Relaxed structures: P42/mnm ZnF2(110) on C2/c Lu2SiO5(10-1)

4 cells of ZnF2(110) on 1 of Lu2SiO5(10-1), with [1-10] along [010]; the film is strained by −0.9% and −2.2% in the plane and +1.4% along its normal. The learned potential PET-MAD placed the film on the substrate, for up to three pairs of terminations. DFT then relaxed up to 6 Å on each side of the interface, with the rest of the substrate held and the rest of the film rigid, and the same atoms of each slab alone.

The interface (96 F, 32 Lu, 80 O, 16 Si and 48 Zn atoms), relaxed in r2SCAN+rVV10:
272
Lattice="6.5639 0 0 0 12.253 0 0 0 53.76" pbc="T T F"
O 2.829 3.029 7.125
O 0.461 9.154 7.114
O 1.713 0.48 7.273
O 1.578 6.607 7.274
Lu 1.611 4.588 7.851
Lu 1.675 10.714 7.851
Si 2.514 1.693 7.971
Si 0.772 7.82 7.965
O 6.145 4.114 8.072
O 3.705 10.239 8.075
O 3.861 1.162 8.773
Lu 5.845 2.132 8.83
O 5.988 7.288 8.764
Lu 4.001 8.257 8.83
O 1.479 2.293 9.143
O 1.802 8.423 9.141
O 3.683 6.1 9.503
O 6.165 12.227 9.501
Lu 5.706 5.306 9.827
Lu 4.143 11.431 9.829
O 1.338 5.066 10.013
O 1.948 11.191 10.014
O 5.825 3.161 10.649
O 4.019 9.286 10.65
Si 2.68 5.697 10.714
Si 0.605 11.823 10.711
Lu 1.616 2.904 11.221
Lu 1.667 9.032 11.22
O 3.259 4.393 11.473
O 0.022 10.518 11.47
O 0.929 0.799 11.682
O 2.354 6.926 11.681
O 5.606 5.614 12.111
O 4.241 11.74 12.112
O 3.314 1.993 12.391
O 6.532 8.121 12.392
Lu 4.964 3.484 12.6
Lu 4.882 9.611 12.6
Si 3.89 0.679 13.145
O 0.643 3.15 13.092
Si 5.956 6.806 13.145
O 2.638 9.276 13.092
Lu 0.818 1.051 13.851
O 5.199 1.282 13.932
Lu 2.464 7.177 13.851
O 4.647 7.409 13.932
O 2.813 0.205 14.263
O 0.469 6.331 14.263
O 2.813 5.099 14.49
O 0.469 11.226 14.49
O 5.199 4.022 14.821
O 4.647 10.148 14.821
Lu 0.818 4.253 14.902
Lu 2.464 10.38 14.902
Si 3.89 4.625 15.608
Si 5.956 10.751 15.608
O 0.643 2.154 15.661
O 2.638 8.281 15.661
Lu 4.964 1.82 16.152
Lu 4.882 7.946 16.152
O 3.32 3.302 16.36
O 6.526 9.429 16.36
O 4.265 5.84 16.601
O 5.581 11.967 16.601
O 0.983 4.529 17.084
O 2.299 10.656 17.084
O 3.244 0.941 17.325
O 0.038 7.067 17.325
Lu 1.6 2.423 17.533
Lu 1.682 8.55 17.533
O 5.92 2.089 18.024
O 3.926 8.215 18.024
Si 0.608 5.745 18.077
Si 2.674 11.871 18.077
Lu 4.1 6.117 18.783
Lu 5.746 12.243 18.783
O 1.365 0.222 18.864
O 1.917 6.348 18.864
O 6.095 5.27 19.195
O 3.751 11.397 19.195
O 3.751 4.038 19.422
O 6.095 10.165 19.422
O 1.365 2.961 19.753
Lu 5.746 3.192 19.834
O 1.917 9.087 19.753
Lu 4.1 9.319 19.834
Si 2.674 3.564 20.54
Si 0.608 9.69 20.54
O 5.92 1.093 20.593
O 3.926 7.22 20.593
Lu 1.609 0.765 21.097
Lu 1.675 6.891 21.097
O 3.238 2.263 21.336
O 0.045 8.39 21.336
O 2.305 4.793 21.518
O 0.978 10.919 21.518
O 5.568 3.474 21.995
O 4.28 9.6 21.994
O 6.529 6.011 22.27
O 3.318 12.138 22.271
Lu 5.011 1.364 22.478
Lu 4.837 7.49 22.477
O 0.703 1.052 22.983
Si 5.991 4.662 22.997
O 2.581 7.178 22.983
Si 3.858 10.789 22.997
Lu 2.468 5.001 23.707
Lu 0.818 11.127 23.706
O 4.675 5.288 23.774
O 5.175 11.415 23.773
O 0.525 4.121 24.062
O 2.76 10.247 24.062
O 5.307 1.955 24.652
O 2.926 3.012 24.739
O 4.543 8.082 24.652
O 0.36 9.139 24.738
Lu 0.951 2.066 24.879
Lu 2.335 8.193 24.88
O 0.627 0.021 25.416
O 2.659 6.147 25.417
Si 4.215 2.662 25.671
Si 5.636 8.788 25.67
Lu 4.619 5.962 25.872
Lu 5.231 12.088 25.872
O 4.821 3.942 26.458
O 5.03 10.068 26.458
O 4.021 1.411 26.695
O 5.832 7.538 26.694
F 1.359 1.73 27.067
F 1.929 7.858 27.067
F 1.521 4.384 27.189
F 1.772 10.51 27.189
F 3.802 6.007 28.013
F 6.053 12.133 28.012
Zn 1.719 6.053 28.138
Zn 1.572 12.179 28.138
Zn 4.912 4.291 28.512
F 6.276 5.753 28.516
Zn 4.942 10.418 28.512
F 3.579 11.88 28.519
Zn 4.554 1.361 28.613
Zn 1.474 3.021 28.63
Zn 5.302 7.488 28.612
Zn 1.818 9.147 28.631
F 6.078 2.711 28.69
F 3.778 8.838 28.694
F 3.456 2.994 28.846
F 6.399 9.121 28.843
F 1.605 1.251 29.684
F 1.684 7.377 29.685
F 1.669 4.592 29.828
F 1.622 10.718 29.828
F 4.874 1.276 30.54
F 4.91 4.432 30.524
F 4.984 7.403 30.54
F 4.948 10.558 30.523
F 0.349 2.865 31.739
F 2.944 8.991 31.739
Zn 1.635 1.322 31.773
F 2.931 2.85 31.799
Zn 4.922 2.864 31.824
Zn 1.663 4.415 31.813
Zn 1.658 7.448 31.773
F 0.362 8.976 31.799
Zn 4.934 8.99 31.824
Zn 1.63 10.541 31.813
F 0.362 5.941 31.882
Zn 4.945 5.916 31.881
F 2.961 5.951 31.875
Zn 4.912 12.042 31.88
F 0.332 12.077 31.876
F 2.931 12.067 31.881
F 4.927 1.331 33.154
F 4.927 4.394 33.154
F 4.927 7.457 33.154
F 4.927 10.52 33.154
F 1.644 1.331 33.845
F 1.644 4.394 33.845
F 1.644 7.457 33.845
F 1.644 10.521 33.845
Zn 4.927 1.33 35.179
Zn 1.644 2.864 35.179
F 3.629 2.856 35.177
F 6.224 2.867 35.18
Zn 4.927 4.394 35.179
Zn 1.644 5.927 35.179
F 3.629 5.919 35.177
F 6.224 5.93 35.18
Zn 4.927 7.457 35.179
Zn 1.644 8.991 35.179
F 3.629 8.982 35.177
F 6.224 8.994 35.18
Zn 4.927 10.52 35.179
F 3.629 12.046 35.177
Zn 1.644 12.054 35.179
F 6.224 12.057 35.18
F 1.645 1.331 36.512
F 1.645 4.394 36.512
F 1.645 7.457 36.512
F 1.645 10.52 36.512
F 4.926 1.331 37.203
F 4.926 4.394 37.203
F 4.926 7.457 37.203
F 4.926 10.521 37.203
Zn 1.645 1.33 38.537
F 0.347 2.856 38.535
F 2.942 2.867 38.538
Zn 4.926 2.864 38.537
Zn 1.645 4.394 38.537
F 0.347 5.919 38.535
F 2.942 5.93 38.538
Zn 4.926 5.927 38.537
Zn 1.645 7.457 38.537
F 0.347 8.982 38.535
F 2.942 8.994 38.538
Zn 4.926 8.991 38.537
Zn 1.645 10.52 38.537
F 0.347 12.046 38.535
F 2.942 12.057 38.538
Zn 4.926 12.054 38.537
F 4.927 1.331 39.87
F 4.927 4.394 39.87
F 4.927 7.457 39.87
F 4.927 10.52 39.87
F 1.644 1.331 40.561
F 1.644 4.394 40.561
F 1.644 7.457 40.561
F 1.644 10.521 40.561
Zn 1.648 2.863 41.848
Zn 1.648 5.926 41.848
Zn 1.648 8.989 41.848
Zn 1.648 12.053 41.848
Zn 4.928 1.331 41.941
F 3.629 2.862 41.877
F 6.231 2.862 41.903
Zn 4.928 4.394 41.941
F 3.629 5.926 41.877
F 6.231 5.925 41.903
Zn 4.928 7.457 41.941
F 3.629 8.989 41.877
F 6.231 8.989 41.903
Zn 4.928 10.521 41.941
F 3.629 12.052 41.877
F 6.231 12.052 41.903
F 1.665 1.329 43.185
F 1.665 4.393 43.185
F 1.665 7.456 43.185
F 1.665 10.519 43.185
F 4.902 1.329 43.952
F 4.902 4.393 43.952
F 4.902 7.456 43.952
F 4.902 10.519 43.952
Zn 1.644 1.331 45.151
Zn 1.644 4.395 45.151
Zn 1.644 7.458 45.151
Zn 1.644 10.521 45.151
F 0.411 2.863 45.34
F 0.411 5.926 45.34
F 0.411 8.989 45.34
F 0.411 12.053 45.34
F 2.863 2.862 45.411
Zn 4.92 2.861 45.407
F 2.863 5.925 45.411
Zn 4.92 5.924 45.407
F 2.863 8.988 45.411
Zn 4.92 8.988 45.407
F 2.863 12.052 45.411
Zn 4.92 12.051 45.407
F 4.943 1.329 46.575
F 4.943 4.392 46.575
F 4.943 7.455 46.575
F 4.943 10.518 46.575

The strained slab of P42/mnm ZnF2(110) alone (96 F and 48 Zn atoms), relaxed in r2SCAN+rVV10:
144
Lattice="6.5639 0 0 0 12.253 0 0 0 33.6" pbc="T T F"
F 1.682 1.317 7.085
F 1.685 4.38 7.087
F 1.681 7.442 7.084
F 1.683 10.506 7.084
F 6.139 2.848 8.21
F 6.14 5.911 8.211
F 6.141 8.975 8.208
F 6.14 12.037 8.209
Zn 1.635 2.849 8.252
Zn 1.635 5.913 8.252
Zn 1.635 8.975 8.251
Zn 1.636 12.039 8.251
F 3.689 2.849 8.355
F 3.688 5.913 8.357
F 3.689 8.975 8.357
F 3.689 12.038 8.355
Zn 4.927 1.317 8.508
Zn 4.926 4.381 8.508
Zn 4.927 7.443 8.508
Zn 4.926 10.507 8.508
F 1.595 1.317 9.705
F 1.593 4.382 9.705
F 1.594 7.444 9.705
F 1.593 10.506 9.704
F 4.974 1.315 10.472
F 4.973 4.379 10.473
F 4.975 7.442 10.472
F 4.974 10.506 10.472
Zn 1.654 1.316 11.716
F 2.961 2.847 11.74
Zn 1.653 4.38 11.716
F 2.961 5.91 11.74
Zn 1.654 7.444 11.717
F 2.961 8.974 11.739
Zn 1.654 10.506 11.716
F 2.961 12.037 11.738
F 0.358 2.847 11.795
Zn 4.942 2.848 11.81
F 0.358 5.912 11.795
Zn 4.941 5.912 11.81
F 0.358 8.974 11.796
Zn 4.941 8.975 11.81
F 0.358 12.038 11.796
Zn 4.942 12.038 11.81
F 4.935 1.317 13.096
F 4.935 4.38 13.096
F 4.935 7.443 13.096
F 4.935 10.507 13.096
F 1.652 1.317 13.787
F 1.652 4.381 13.787
F 1.652 7.444 13.787
F 1.652 10.507 13.787
Zn 4.935 1.317 15.121
F 3.638 2.842 15.119
Zn 1.652 2.85 15.121
F 6.232 2.853 15.122
Zn 4.935 4.38 15.121
Zn 1.652 5.913 15.121
F 3.638 5.905 15.119
F 6.232 5.917 15.122
Zn 4.935 7.443 15.121
Zn 1.652 8.977 15.121
F 3.638 8.969 15.119
F 6.232 8.98 15.122
Zn 4.935 10.506 15.121
Zn 1.652 12.04 15.121
F 3.638 12.032 15.119
F 6.232 12.043 15.122
F 1.654 1.317 16.453
F 1.654 4.38 16.453
F 1.654 7.443 16.453
F 1.654 10.507 16.453
F 4.934 1.317 17.145
F 4.934 4.381 17.145
F 4.934 7.444 17.145
F 4.934 10.507 17.145
Zn 1.653 1.317 18.478
F 0.356 2.842 18.477
F 2.95 2.853 18.479
Zn 4.934 2.85 18.479
Zn 1.653 4.38 18.478
F 0.356 5.905 18.477
F 2.95 5.917 18.479
Zn 4.934 5.913 18.479
Zn 1.653 7.443 18.478
F 0.356 8.969 18.477
F 2.95 8.98 18.479
Zn 4.934 8.977 18.479
Zn 1.653 10.506 18.478
F 0.356 12.032 18.477
F 2.95 12.043 18.479
Zn 4.934 12.04 18.479
F 4.935 1.317 19.811
F 4.935 4.38 19.811
F 4.935 7.443 19.811
F 4.935 10.507 19.811
F 1.652 1.317 20.503
F 1.652 4.381 20.503
F 1.652 7.444 20.503
F 1.652 10.507 20.503
Zn 1.656 2.849 21.79
F 3.637 2.849 21.818
F 6.24 2.848 21.845
Zn 1.656 5.912 21.79
F 3.637 5.912 21.818
F 6.24 5.912 21.845
Zn 1.656 8.976 21.79
F 3.637 8.975 21.818
F 6.24 8.975 21.845
Zn 1.656 12.039 21.79
F 3.637 12.039 21.818
F 6.24 12.038 21.845
Zn 4.936 1.317 21.883
Zn 4.936 4.38 21.883
Zn 4.936 7.444 21.883
Zn 4.936 10.507 21.883
F 1.673 1.316 23.127
F 1.673 4.379 23.127
F 1.673 7.442 23.127
F 1.673 10.505 23.127
F 4.91 1.316 23.894
F 4.91 4.379 23.894
F 4.91 7.442 23.894
F 4.91 10.505 23.894
Zn 1.652 1.318 25.093
Zn 1.652 4.381 25.093
Zn 1.652 7.444 25.093
Zn 1.652 10.507 25.093
F 0.419 2.849 25.282
Zn 4.929 2.847 25.348
F 0.419 5.912 25.282
Zn 4.929 5.911 25.348
F 0.419 8.976 25.282
Zn 4.929 8.974 25.348
F 0.419 12.039 25.282
Zn 4.929 12.037 25.348
F 2.872 2.848 25.353
F 2.872 5.911 25.353
F 2.872 8.975 25.353
F 2.872 12.038 25.353
F 4.952 1.315 26.516
F 4.952 4.378 26.516
F 4.952 7.442 26.516
F 4.952 10.505 26.516
